Relaxed structures from a DFT study of the reaction O-H* + AlMe2(OiPr) → O-AlMe2* + iPrOH (first ligand exchange) on α-cristobalite SiO2(101) with 4.9 single silanols per nm²

They can include metastable forms, forms that only their symmetry keeps from distorting, and reference structures, such as a clean host or a free molecule. Many lattices were held, and may come from another functional. Learned potentials proposed many of the starting structures, and made any amorphous part.

A slab (1 Al, 5 C, 29 H, 65 O and 32 Si atoms), relaxed in r2SCAN+rVV10 with the first 40 atoms held:
132
Lattice="12.8567 0 0 -2.0524 12.6918 0 0 0 25" pbc="T T F"
H 7.08 2.814 6
H 3.353 5.987 6
H -0.375 9.16 6
H 8.755 12.333 6
H 1.73 0.184 6.474
H 10.859 3.357 6.474
H 7.132 6.53 6.474
H 3.405 9.703 6.474
O 5.86 1.102 7.332
O 2.133 4.275 7.332
O 11.262 7.448 7.332
O 7.535 10.621 7.332
Si 6.589 2.542 7.355
Si 2.862 5.715 7.355
Si -0.866 8.888 7.355
Si 8.264 12.061 7.355
Si 2.254 0.294 7.843
O 9.266 0.518 7.774
Si 11.383 3.467 7.843
O 5.539 3.691 7.774
Si 7.656 6.64 7.843
O 1.812 6.864 7.774
Si 3.929 9.813 7.843
O 10.942 10.037 7.774
O 0 2.816 7.898
O 9.129 5.989 7.898
O 5.402 9.162 7.898
O 1.675 12.335 7.898
Si 5.232 0.017 8.345
O 2.383 1.84 8.29
Si 1.505 3.19 8.345
O 11.512 5.013 8.29
Si 10.634 6.363 8.345
O 7.785 8.186 8.29
Si 6.907 9.536 8.345
O 4.058 11.358 8.29
O 7.806 2.577 8.414
O 4.078 5.75 8.414
O 0.351 8.923 8.414
O 9.48 12.096 8.414
Si 1.644 8.062 8.845
Si 9.109 1.721 8.851
O 10.41 2.676 8.868
Si 5.378 4.899 8.864
O 6.686 5.846 8.864
O 2.952 9.015 8.87
Si 10.777 11.238 8.851
O -0.772 12.19 8.867
O 1.541 3.835 9.82
O 10.656 7.01 9.822
O 6.993 10.148 9.831
O 5.234 0.59 9.868
O 1.39 7.442 10.312
O 10.538 10.671 10.339
O 8.93 1.155 10.357
O 5.19 4.405 10.396
O 0.14 2.102 11.206
O 9.221 5.316 11.218
O 5.485 8.46 11.182
Si 4.597 0.354 11.339
Si 0.879 3.544 11.256
Si 9.994 6.741 11.263
Si 6.31 9.85 11.25
O 1.702 11.669 11.354
O 5.298 11.084 11.542
O -0.186 4.707 11.603
O 8.965 7.93 11.622
O 3.663 1.611 11.722
Si 1.892 7.625 11.834
Si 9.43 1.368 11.884
Si 5.655 4.612 11.941
Si 11.052 10.837 11.865
O 3.371 7.001 12.001
O -0.355 10.156 12.017
O 10.903 0.769 12.129
O 7.126 3.988 12.161
O 2.036 9.183 12.217
O 9.485 2.922 12.298
O -1.641 12.393 12.277
Si 12.464 1.096 12.368
O 2.035 3.581 12.382
Si 8.682 4.321 12.386
O 5.746 6.163 12.415
O 11.158 6.736 12.383
Si 4.858 7.517 12.354
O 7.403 9.846 12.439
Si 1.167 10.54 12.403
O 5.79 0.291 12.454
Si -0.401 5.843 12.74
Si 5.117 12.199 12.683
O 8.388 0.542 12.82
Si 3.37 2.777 12.813
O 0.883 6.824 12.811
Si 8.774 9.036 12.799
O 9.989 10.098 12.827
O 4.621 3.797 12.879
O 4.928 8.415 13.714
O -0.161 1.811 13.815
O 8.907 5.03 13.835
H 5.337 10.365 13.934
O 1.315 11.061 13.915
O 5.054 11.295 14.097
H 0.737 1.754 14.175
O -0.748 5.132 14.163
H 9.82 5.062 14.158
H 4.142 8.685 14.245
O 2.987 2.171 14.267
H -0.427 4.23 14.289
H 8.454 7.404 14.288
O 8.667 8.344 14.25
H 1.962 10.558 14.483
H 3.638 1.648 14.758
H 2.536 7.273 15.131
H 5.661 1.042 15.18
H 1.056 8.248 15.19
O 3.198 9.843 15.37
H 4.203 0.057 15.485
C 5.218 0.281 15.835
C 1.891 7.868 15.786
Al 4.181 11.287 15.808
C 2.653 9.015 16.418
H 1.488 7.2 16.551
H 5.147 0.72 16.835
H 6.171 9.993 16.793
H 0.938 10.279 16.767
H 3.497 8.614 17
C 5.57 10.857 17.105
H 6.265 11.693 17.246
C 1.767 9.843 17.333
H 2.327 10.658 17.805
H 1.352 9.224 18.133
H 5.169 10.618 18.096

A slab (1 Al, 5 C, 29 H, 65 O and 32 Si atoms), relaxed in r2SCAN+rVV10 with the first 40 atoms held:
132
Lattice="12.8567 0 0 -2.0524 12.6918 0 0 0 25" pbc="T T F"
H 7.08 2.814 6
H 3.353 5.987 6
H -0.375 9.16 6
H 8.755 12.333 6
H 1.73 0.184 6.474
H 10.859 3.357 6.474
H 7.132 6.53 6.474
H 3.405 9.703 6.474
O 5.86 1.102 7.332
O 2.133 4.275 7.332
O 11.262 7.448 7.332
O 7.535 10.621 7.332
Si 6.589 2.542 7.355
Si 2.862 5.715 7.355
Si -0.866 8.888 7.355
Si 8.264 12.061 7.355
Si 2.254 0.294 7.843
O 9.266 0.518 7.774
Si 11.383 3.467 7.843
O 5.539 3.691 7.774
Si 7.656 6.64 7.843
O 1.812 6.864 7.774
Si 3.929 9.813 7.843
O 10.942 10.037 7.774
O 0 2.816 7.898
O 9.129 5.989 7.898
O 5.402 9.162 7.898
O 1.675 12.335 7.898
Si 5.232 0.017 8.345
O 2.383 1.84 8.29
Si 1.505 3.19 8.345
O 11.512 5.013 8.29
Si 10.634 6.363 8.345
O 7.785 8.186 8.29
Si 6.907 9.536 8.345
O 4.058 11.358 8.29
O 7.806 2.577 8.414
O 4.078 5.75 8.414
O 0.351 8.923 8.414
O 9.48 12.096 8.414
Si 1.65 8.066 8.848
Si 9.11 1.721 8.851
O 10.409 2.68 8.864
Si 5.379 4.894 8.853
O 6.68 5.85 8.866
O 2.954 9.019 8.869
Si 10.775 11.238 8.852
O -0.773 12.187 8.868
O 5.236 0.617 9.848
O 1.545 3.835 9.821
O 10.673 7.018 9.818
O 6.924 10.162 9.829
O 8.943 1.152 10.35
O 1.446 7.471 10.338
O 10.525 10.669 10.342
O 5.194 4.337 10.361
O 0.155 2.104 11.218
O 9.197 5.343 11.188
Si 9.992 6.752 11.249
Si 4.621 0.393 11.327
Si 0.888 3.547 11.26
O 5.445 8.56 11.3
Si 6.262 9.969 11.284
O 1.75 11.683 11.344
O -0.174 4.72 11.595
O 8.972 7.95 11.598
O 5.289 11.206 11.598
O 3.619 1.622 11.666
Si 9.434 1.383 11.877
Si 5.684 4.551 11.891
Si 1.915 7.656 11.872
Si 11.052 10.829 11.864
O -0.337 10.175 11.98
O 10.906 0.766 12.122
O 7.154 3.937 12.13
O 3.391 7.042 12.116
O 9.562 2.956 12.235
Si 8.704 4.315 12.347
O 5.797 6.123 12.271
O 2.042 9.212 12.283
O -1.653 12.381 12.289
O 5.787 0.417 12.441
Si 12.461 1.093 12.37
O 2.043 3.602 12.389
O 11.146 6.73 12.385
Si 4.92 7.472 12.373
O 7.438 9.947 12.394
Si 1.174 10.578 12.379
Si -0.398 5.851 12.732
O 8.38 0.645 12.835
Si 3.375 2.768 12.784
O 0.875 6.849 12.814
Si 8.742 9.066 12.752
O 10.029 10.042 12.843
Si 5.092 12.283 12.811
O 4.639 3.779 12.854
O -0.157 1.807 13.82
O 8.934 5.025 13.801
O 5.034 8.118 13.887
O 1.242 11.138 13.899
H 9.839 4.974 14.143
H 0.746 1.748 14.169
O 3.007 2.139 14.236
O -0.724 5.132 14.159
H 5.937 8.335 14.17
O 8.384 8.332 14.161
O 4.983 11.538 14.2
H -0.407 4.226 14.268
H 8.674 7.416 14.265
H 1.927 10.732 14.451
H 3.629 1.552 14.686
H 3.908 9.25 14.748
H 2.743 7.205 15.044
H 1.247 8.157 15.156
O 3.376 9.786 15.39
H 5.45 1.07 15.719
C 2.091 7.759 15.724
Al 4.368 11.422 15.818
H 2.054 12.6 15.783
C 5.096 0.142 16.193
C 2.835 8.872 16.422
H 1.702 7.054 16.462
H 6.253 9.99 16.848
H 1.131 10.143 16.766
H 3.701 8.485 16.97
C 5.655 10.85 17.173
H 4.959 0.368 17.255
C 1.958 9.7 17.329
H 6.369 11.652 17.395
H 2.517 10.499 17.819
H 1.537 9.057 18.105
H 5.194 10.579 18.13

A slab (1 Al, 5 C, 29 H, 65 O and 32 Si atoms), relaxed in r2SCAN+rVV10 with the first 40 atoms held:
132
Lattice="12.8567 0 0 -2.0524 12.6918 0 0 0 25" pbc="T T F"
H 7.08 2.814 6
H 3.353 5.987 6
H -0.375 9.16 6
H 8.755 12.333 6
H 1.73 0.184 6.474
H 10.859 3.357 6.474
H 7.132 6.53 6.474
H 3.405 9.703 6.474
O 5.86 1.102 7.332
O 2.133 4.275 7.332
O 11.262 7.448 7.332
O 7.535 10.621 7.332
Si 6.589 2.542 7.355
Si 2.862 5.715 7.355
Si -0.866 8.888 7.355
Si 8.264 12.061 7.355
Si 2.254 0.295 7.843
O 9.267 0.518 7.774
Si 11.383 3.467 7.843
O 5.539 3.691 7.774
Si 7.656 6.64 7.843
O 1.812 6.864 7.774
Si 3.929 9.813 7.843
O 10.941 10.037 7.774
O 0 2.816 7.898
O 9.129 5.989 7.898
O 5.402 9.162 7.898
O 1.675 12.335 7.898
Si 5.232 0.017 8.345
O 2.383 1.84 8.29
Si 1.505 3.19 8.345
O 11.512 5.013 8.29
Si 10.634 6.363 8.345
O 7.785 8.186 8.29
Si 6.907 9.536 8.345
O 4.058 11.358 8.29
O 7.806 2.577 8.414
O 4.078 5.75 8.414
O 0.351 8.923 8.414
O 9.481 12.096 8.414
Si 9.106 1.72 8.852
O 10.408 2.676 8.867
Si 5.377 4.893 8.861
O 6.683 5.845 8.866
Si 1.651 8.069 8.86
O 2.959 9.017 8.865
Si 10.775 11.237 8.851
O -0.775 12.189 8.867
O 5.279 0.635 9.834
O 1.521 3.823 9.828
O 10.651 6.995 9.828
O 6.959 10.176 9.819
O 10.517 10.658 10.335
O 8.916 1.146 10.354
O 5.175 4.355 10.375
O 1.451 7.548 10.378
O 0.059 2.154 11.241
O 9.197 5.313 11.236
O 5.506 8.454 11.187
Si 6.273 9.882 11.236
O 1.707 11.651 11.176
Si 4.569 0.356 11.255
Si 0.855 3.567 11.272
Si 9.975 6.736 11.265
O 5.218 11.069 11.546
O 3.585 1.592 11.573
O -0.151 4.785 11.613
O 8.947 7.937 11.6
Si 9.38 1.344 11.894
Si 5.621 4.528 11.927
Si 1.896 7.763 11.925
Si 11.025 10.843 11.861
O -0.366 10.204 12.015
O 10.852 0.749 12.158
O 7.106 3.945 12.159
O 3.377 7.165 12.159
O -1.696 12.406 12.248
O 9.458 2.901 12.304
O 5.721 0.315 12.408
Si 12.408 1.107 12.382
O 2.018 3.566 12.395
Si 8.657 4.301 12.393
O 5.707 6.086 12.368
O 11.13 6.759 12.397
Si 4.93 7.498 12.375
O 1.997 9.313 12.373
O 7.403 9.928 12.388
Si 1.136 10.694 12.375
Si 8.724 9.059 12.749
Si 5.027 12.196 12.682
O 8.323 0.513 12.81
Si 3.328 2.678 12.75
Si -0.396 5.91 12.755
O 0.859 6.927 12.847
O 9.989 10.06 12.832
O 4.587 3.695 12.852
O 1.221 11.543 13.732
O -0.199 1.781 13.844
O 8.896 5.01 13.842
O 5.172 8.318 13.781
H 4.927 10.336 13.971
H 3.191 0.941 14.148
O 2.981 1.891 14.129
O 4.87 11.31 14.094
H 0.713 1.735 14.171
H 9.8 4.959 14.186
O -0.745 5.192 14.175
H 6.063 8.239 14.16
O 8.358 8.338 14.162
H 8.702 7.45 14.315
H -0.348 4.331 14.352
H 1.788 11.289 14.571
H 5.653 1.464 15.015
H 1.409 8.733 15.047
H 7.336 1.404 15.536
H 3.062 8.452 15.625
O 2.605 11.067 15.742
C 6.328 1.033 15.763
C 2.048 8.722 15.935
Al 4.225 11.773 15.873
H -0.003 10.574 16.101
H 1.674 7.947 16.609
C 2.033 10.081 16.614
H 6.046 1.484 16.722
H 5.278 9.64 16.885
H 6.442 10.963 16.894
C 0.628 10.514 16.994
C 5.384 10.72 17.046
H 2.653 10.032 17.52
H 0.643 11.496 17.471
H 0.174 9.797 17.684
H 5.179 10.893 18.109

A slab (1 Al, 5 C, 29 H, 65 O and 32 Si atoms), relaxed in r2SCAN+rVV10 with the first 40 atoms held:
132
Lattice="12.8567 0 0 -2.0524 12.6918 0 0 0 25" pbc="T T F"
H 7.08 2.814 6
H 3.353 5.987 6
H -0.375 9.16 6
H 8.755 12.333 6
H 1.73 0.184 6.474
H 10.859 3.357 6.474
H 7.132 6.53 6.474
H 3.405 9.703 6.474
O 5.86 1.102 7.332
O 2.133 4.275 7.332
O 11.262 7.448 7.332
O 7.535 10.621 7.332
Si 6.589 2.542 7.355
Si 2.862 5.715 7.355
Si -0.866 8.888 7.355
Si 8.264 12.061 7.355
Si 2.254 0.295 7.843
O 9.267 0.518 7.774
Si 11.383 3.467 7.843
O 5.539 3.691 7.774
Si 7.656 6.64 7.843
O 1.812 6.864 7.774
Si 3.929 9.813 7.843
O 10.941 10.037 7.774
O 0 2.816 7.898
O 9.129 5.989 7.898
O 5.402 9.162 7.898
O 1.675 12.335 7.898
Si 5.232 0.017 8.345
O 2.383 1.84 8.29
Si 1.505 3.19 8.345
O 11.512 5.013 8.29
Si 10.634 6.363 8.345
O 7.785 8.186 8.29
Si 6.907 9.536 8.345
O 4.058 11.358 8.29
O 7.806 2.577 8.414
O 4.078 5.75 8.414
O 0.351 8.923 8.414
O 9.481 12.096 8.414
Si 1.651 8.062 8.846
Si 9.107 1.72 8.858
O 10.407 2.676 8.865
Si 5.378 4.892 8.857
O 6.68 5.849 8.863
O 2.949 9.025 8.867
Si 10.785 11.238 8.857
O -0.773 12.197 8.865
O 5.195 0.669 9.823
O 1.511 3.871 9.799
O 10.642 7.01 9.823
O 6.939 10.186 9.817
O 1.458 7.446 10.327
O 8.923 1.156 10.365
O 5.19 4.334 10.362
O 10.646 10.654 10.363
O 0.028 2.248 11.221
Si 0.816 3.666 11.233
O 5.399 8.586 11.222
Si 6.224 9.98 11.241
Si 4.531 0.528 11.284
O 9.137 5.402 11.257
Si 9.946 6.806 11.26
O 1.661 11.812 11.345
O -0.212 4.881 11.529
O 5.228 11.222 11.519
O 3.554 1.756 11.623
O 8.949 8.043 11.563
Si 9.374 1.399 11.908
Si 5.625 4.59 11.906
Si 1.902 7.708 11.859
Si 11.037 10.934 11.914
O 2.006 9.301 12.119
O 10.85 0.828 12.198
O 7.088 3.978 12.198
O 5.765 6.17 12.23
O 3.374 7.136 12.169
O -1.703 12.512 12.206
O 9.453 2.97 12.262
O 1.972 3.742 12.348
O -0.357 10.348 12.312
O 5.736 0.52 12.364
Si 12.406 1.213 12.383
Si 8.639 4.356 12.402
O 11.095 6.834 12.401
Si 4.921 7.536 12.37
O 7.36 9.993 12.394
Si 1.21 10.666 12.385
Si -0.434 5.961 12.719
Si 8.698 9.142 12.731
Si 4.984 12.315 12.688
O 8.321 0.59 12.848
Si 3.267 2.868 12.794
O 0.831 6.972 12.82
O 9.948 10.165 12.83
O 4.552 3.861 12.864
O -0.154 1.898 13.826
O 5.163 8.238 13.823
O 8.903 5.036 13.86
O 1.707 11.168 13.9
H 2.695 11.257 13.951
H 0.775 1.879 14.125
O -0.768 5.202 14.119
O 8.353 8.395 14.136
O 4.54 11.512 14.051
O 2.826 2.21 14.181
H 9.816 4.986 14.182
H 6.066 8.177 14.17
H 4.96 10.66 14.233
H -0.36 4.341 14.278
H 8.748 7.53 14.3
H 6.206 1.815 14.681
H -1.233 11.714 14.709
H 3.4 1.597 14.786
O 4.061 0.599 15.633
H 5.276 3.017 15.589
C 5.915 2.133 15.686
Al 1.18 11.729 15.709
C -0.768 11.887 15.685
H 0.961 0.191 16.008
H 6.818 2.422 16.229
C 5.18 1.024 16.42
H 3.141 10.202 16.445
H -1.229 11.17 16.374
H 5.857 0.165 16.536
C 2.132 10.425 16.815
H 1.598 9.469 16.861
H 4.018 2.322 17.687
C 4.704 1.476 17.79
H 2.253 10.762 17.85
H 4.179 0.667 18.305
H 5.547 1.786 18.414

A slab (1 Al, 5 C, 29 H, 65 O and 32 Si atoms), relaxed in r2SCAN+rVV10 with the first 40 atoms held:
132
Lattice="12.8567 0 0 -2.0524 12.6918 0 0 0 25" pbc="T T F"
H 7.08 2.814 6
H 3.353 5.987 6
H -0.375 9.16 6
H 8.755 12.333 6
H 1.73 0.184 6.474
H 10.859 3.357 6.474
H 7.132 6.53 6.474
H 3.405 9.703 6.474
O 5.86 1.102 7.332
O 2.133 4.275 7.332
O 11.262 7.448 7.332
O 7.535 10.621 7.332
Si 6.589 2.542 7.355
Si 2.862 5.715 7.355
Si -0.866 8.888 7.355
Si 8.264 12.061 7.355
Si 2.254 0.295 7.843
O 9.267 0.518 7.774
Si 11.383 3.467 7.843
O 5.539 3.691 7.774
Si 7.656 6.64 7.843
O 1.812 6.864 7.774
Si 3.929 9.813 7.843
O 10.941 10.037 7.774
O 0 2.816 7.898
O 9.129 5.989 7.898
O 5.402 9.162 7.898
O 1.675 12.335 7.898
Si 5.232 0.017 8.345
O 2.383 1.84 8.29
Si 1.505 3.19 8.345
O 11.512 5.013 8.29
Si 10.634 6.363 8.345
O 7.785 8.186 8.29
Si 6.907 9.536 8.345
O 4.058 11.358 8.29
O 7.806 2.577 8.414
O 4.078 5.75 8.414
O 0.351 8.923 8.414
O 9.481 12.096 8.414
Si 1.644 8.063 8.845
Si 10.777 11.238 8.85
Si 9.109 1.721 8.851
O 10.41 2.676 8.866
Si 5.378 4.899 8.864
O 6.686 5.845 8.863
O 2.953 9.015 8.869
O -0.773 12.19 8.865
O 1.541 3.838 9.818
O 10.655 7.01 9.821
O 6.991 10.147 9.831
O 5.235 0.594 9.865
O 1.389 7.448 10.314
O 10.54 10.665 10.336
O 8.93 1.154 10.355
O 5.187 4.406 10.396
O 0.138 2.106 11.199
O 9.218 5.317 11.216
O 5.49 8.456 11.189
Si 4.596 0.352 11.333
Si 0.878 3.546 11.254
Si 9.992 6.742 11.263
Si 6.31 9.849 11.253
O 1.708 11.663 11.34
O 5.297 11.083 11.544
O -0.185 4.711 11.599
O 8.965 7.932 11.622
O 3.655 1.605 11.712
Si 1.891 7.628 11.836
Si 9.43 1.369 11.882
Si 5.652 4.607 11.942
Si 11.054 10.837 11.861
O 3.37 7.003 11.998
O -0.352 10.158 12.014
O 10.903 0.77 12.126
O 7.125 3.985 12.154
O 2.035 9.185 12.227
O 9.486 2.924 12.294
O -1.64 12.395 12.262
O 5.789 0.293 12.448
Si 12.465 1.097 12.361
O 2.036 3.582 12.377
Si 8.68 4.322 12.383
O 5.741 6.157 12.421
O 11.157 6.735 12.382
Si 4.856 7.514 12.358
O 7.405 9.848 12.44
Si 1.17 10.546 12.4
Si -0.402 5.844 12.74
Si 5.116 12.2 12.681
O 8.387 0.543 12.817
Si 3.366 2.769 12.807
O 0.882 6.825 12.811
Si 8.776 9.039 12.799
O 9.99 10.101 12.824
O 4.621 3.784 12.877
O 4.925 8.408 13.72
O -0.155 1.81 13.809
O 8.899 5.032 13.832
H 5.34 10.374 13.941
O 1.321 11.086 13.906
O 5.05 11.301 14.099
H 0.744 1.752 14.166
O -0.746 5.13 14.162
H 9.809 5.06 14.165
H 4.139 8.682 14.246
O 2.978 2.152 14.256
H -0.423 4.229 14.29
H 8.444 7.414 14.295
O 8.671 8.349 14.253
H 1.957 10.579 14.481
H 3.619 1.61 14.739
H 5.545 0.981 15.068
H 2.566 7.27 15.145
H 1.073 8.227 15.165
O 3.188 9.852 15.372
H 4.159 0.067 15.72
C 1.901 7.863 15.781
Al 4.175 11.293 15.811
C 5.223 0.294 15.861
C 2.636 9.025 16.418
H 1.491 7.197 16.544
H 0.899 10.27 16.724
H 5.332 0.829 16.81
H 6.094 9.93 16.857
H 3.474 8.64 17.018
C 5.57 10.862 17.101
H 6.331 11.65 17.144
C 1.722 9.849 17.31
H 2.263 10.674 17.786
H 1.298 9.23 18.105
H 5.186 10.75 18.121

A slab (1 Al, 5 C, 29 H, 65 O and 32 Si atoms), relaxed in r2SCAN+rVV10 with the first 40 atoms held:
132
Lattice="12.8567 0 0 -2.0524 12.6918 0 0 0 25" pbc="T T F"
H 7.08 2.814 6
H 3.353 5.987 6
H -0.375 9.16 6
H 8.755 12.333 6
H 1.73 0.184 6.474
H 10.859 3.357 6.474
H 7.132 6.53 6.474
H 3.405 9.703 6.474
O 5.86 1.102 7.332
O 2.133 4.275 7.332
O 11.262 7.448 7.332
O 7.535 10.621 7.332
Si 6.589 2.542 7.355
Si 2.862 5.715 7.355
Si -0.866 8.888 7.355
Si 8.264 12.061 7.355
Si 2.254 0.294 7.843
O 9.266 0.518 7.774
Si 11.383 3.467 7.843
O 5.539 3.691 7.774
Si 7.656 6.64 7.843
O 1.812 6.864 7.774
Si 3.929 9.813 7.843
O 10.942 10.037 7.774
O 0 2.816 7.898
O 9.129 5.989 7.898
O 5.402 9.162 7.898
O 1.675 12.335 7.898
Si 5.232 0.017 8.345
O 2.383 1.84 8.29
Si 1.505 3.19 8.345
O 11.512 5.013 8.29
Si 10.634 6.363 8.345
O 7.785 8.186 8.29
Si 6.907 9.536 8.345
O 4.058 11.358 8.29
O 7.806 2.577 8.414
O 4.078 5.75 8.414
O 0.351 8.923 8.414
O 9.48 12.096 8.414
Si 1.645 8.063 8.849
Si 10.785 11.241 8.85
Si 9.106 1.721 8.856
O 10.409 2.675 8.865
Si 5.378 4.892 8.856
O 6.68 5.849 8.866
O 2.955 9.012 8.87
O -0.772 12.197 8.867
O 5.275 0.648 9.83
O 1.543 3.833 9.821
O 10.64 7.021 9.823
O 6.914 10.152 9.836
O 1.372 7.474 10.325
O 8.928 1.16 10.362
O 5.193 4.312 10.353
O 10.618 10.667 10.354
O 0.118 2.124 11.211
O 9.236 5.304 11.216
O 1.838 11.627 11.245
Si 4.634 0.375 11.283
Si 0.884 3.551 11.26
Si 10.013 6.721 11.273
Si 6.268 9.924 11.294
O 5.517 8.5 11.352
O 3.586 1.558 11.623
O -0.156 4.736 11.607
O 5.276 11.141 11.642
O 8.966 7.89 11.693
Si 1.942 7.621 11.832
Si 9.422 1.357 11.895
Si 5.673 4.512 11.89
O 3.406 6.957 11.894
Si -1.714 10.869 11.875
O 10.897 0.742 12.115
O 7.154 3.905 12.114
O -0.248 10.255 12.116
O 2.102 9.177 12.237
O 9.537 2.918 12.301
O 5.784 6.068 12.296
O -1.634 12.423 12.29
O 5.784 0.414 12.42
Si 12.443 1.114 12.37
O 2.046 3.57 12.384
Si 8.693 4.292 12.371
O 11.188 6.751 12.381
Si 4.879 7.412 12.39
O 7.488 9.979 12.373
Si 1.313 10.577 12.372
Si 8.801 9.124 12.708
O 8.387 0.568 12.849
Si 3.363 2.703 12.75
O 4.639 3.691 12.83
Si -0.362 5.866 12.75
O 0.923 6.844 12.827
O 10.104 10.046 12.814
Si 5.062 12.261 12.803
O -0.194 1.832 13.817
O 8.895 5.037 13.813
O 1.55 11.228 13.845
O 4.769 7.976 13.877
H 0.704 1.77 14.177
O 2.998 2.009 14.179
H 9.789 4.981 14.182
O -0.73 5.156 14.168
O 8.492 8.485 14.231
H 2.46 11.184 14.177
O 4.756 11.576 14.232
H -0.394 4.262 14.312
H 8.558 7.52 14.323
H 3.434 1.177 14.393
H 5.407 8.546 14.384
H 8.275 11.749 14.446
H 5.37 10.902 14.614
C 8.606 11.31 15.395
H 9.701 11.33 15.394
O 6.099 9.532 15.48
Al 7.868 9.538 15.767
H 4.136 9.649 16.019
H 8.281 12.009 16.177
H 4.928 7.327 16.422
C 5.096 9.477 16.526
H 5.361 11.565 17.028
H 8.233 7.357 17.122
C 5.05 8.106 17.176
C 8.54 8.407 17.213
H 9.637 8.418 17.217
C 5.331 10.594 17.527
H 5.961 7.912 17.747
H 4.201 8.052 17.863
H 6.277 10.443 18.059
H 8.226 8.734 18.21
H 4.531 10.613 18.272

A slab (1 Al, 2 C, 21 H, 64 O and 32 Si atoms), relaxed in r2SCAN+rVV10 with the first 40 atoms held:
120
Lattice="12.8567 0 0 -2.0524 12.6918 0 0 0 25" pbc="T T F"
H 7.08 2.814 6
H 3.353 5.987 6
H -0.375 9.16 6
H 8.755 12.333 6
H 1.73 0.184 6.474
H 10.859 3.357 6.474
H 7.132 6.53 6.474
H 3.405 9.703 6.474
O 5.86 1.102 7.332
O 2.133 4.275 7.332
O 11.262 7.448 7.332
O 7.535 10.621 7.332
Si 6.589 2.542 7.355
Si 2.862 5.715 7.355
Si -0.866 8.888 7.355
Si 8.264 12.061 7.355
Si 2.254 0.295 7.843
O 9.267 0.518 7.774
Si 11.383 3.467 7.843
O 5.539 3.691 7.774
Si 7.656 6.64 7.843
O 1.812 6.864 7.774
Si 3.929 9.813 7.843
O 10.941 10.037 7.774
O 0 2.816 7.898
O 9.129 5.989 7.898
O 5.402 9.162 7.898
O 1.675 12.335 7.898
Si 5.232 0.017 8.345
O 2.383 1.84 8.29
Si 1.505 3.19 8.345
O 11.512 5.013 8.29
Si 10.634 6.363 8.345
O 7.785 8.186 8.29
Si 6.907 9.536 8.345
O 4.058 11.358 8.29
O 7.806 2.577 8.414
O 4.078 5.75 8.414
O 0.351 8.923 8.414
O 9.481 12.096 8.414
Si 9.105 1.718 8.856
O 10.407 2.674 8.868
Si 5.379 4.894 8.855
O 6.682 5.848 8.865
Si 1.65 8.065 8.853
O 2.955 9.02 8.865
Si 10.783 11.237 8.857
O -0.776 12.198 8.864
O 5.225 0.667 9.824
O 1.511 3.838 9.819
O 10.643 7.002 9.826
O 6.952 10.189 9.815
O 1.454 7.476 10.343
O 8.907 1.144 10.359
O 5.189 4.346 10.365
O 10.607 10.655 10.354
O 0.027 2.196 11.239
O 5.456 8.516 11.181
Si 6.252 9.925 11.233
O 1.679 11.727 11.239
Si 4.526 0.439 11.261
Si 0.817 3.611 11.253
O 9.187 5.345 11.252
Si 9.965 6.769 11.266
O 5.215 11.132 11.533
O 3.554 1.676 11.616
O -0.195 4.829 11.571
O 8.942 7.979 11.589
Si 9.37 1.351 11.901
Si 5.641 4.568 11.907
Si 1.911 7.727 11.879
Si 11.066 10.88 11.897
O 3.388 7.121 12.139
O 10.841 0.76 12.169
O 7.108 3.957 12.176
O 2.035 9.293 12.214
O -0.329 10.281 12.195
O -1.695 12.456 12.242
O 9.453 2.913 12.289
O 5.761 6.134 12.295
O 5.723 0.448 12.369
Si 12.395 1.143 12.382
O 1.975 3.648 12.38
Si 8.661 4.316 12.4
O 11.12 6.807 12.398
Si 4.93 7.515 12.354
O 7.384 9.96 12.386
Si 1.226 10.687 12.425
Si -0.41 5.941 12.735
Si 8.717 9.103 12.738
Si 4.979 12.259 12.656
O 8.314 0.524 12.834
Si 3.299 2.802 12.76
O 4.578 3.791 12.847
O 0.861 6.936 12.826
O 9.981 10.106 12.824
O -0.212 1.823 13.841
O 5.174 8.295 13.775
O 1.597 11.343 13.823
O 8.913 5.002 13.856
O 4.581 11.406 14.049
O -0.761 5.206 14.147
H 4.922 10.49 14.089
H 0.698 1.774 14.173
O 2.904 2.136 14.184
H 9.826 4.967 14.18
H 6.059 8.19 14.158
O 8.355 8.387 14.155
H -0.344 4.355 14.329
H 8.756 7.53 14.342
H 3.531 1.562 14.644
Al 2.844 11.443 15.051
H 5.384 1.33 15.242
H 2.96 8.902 15.481
C 5.038 0.518 15.897
C 3.058 9.807 16.091
H 4.126 0.858 16.405
H 4.023 9.74 16.607
H 5.794 0.458 16.69
H 2.29 9.741 16.871
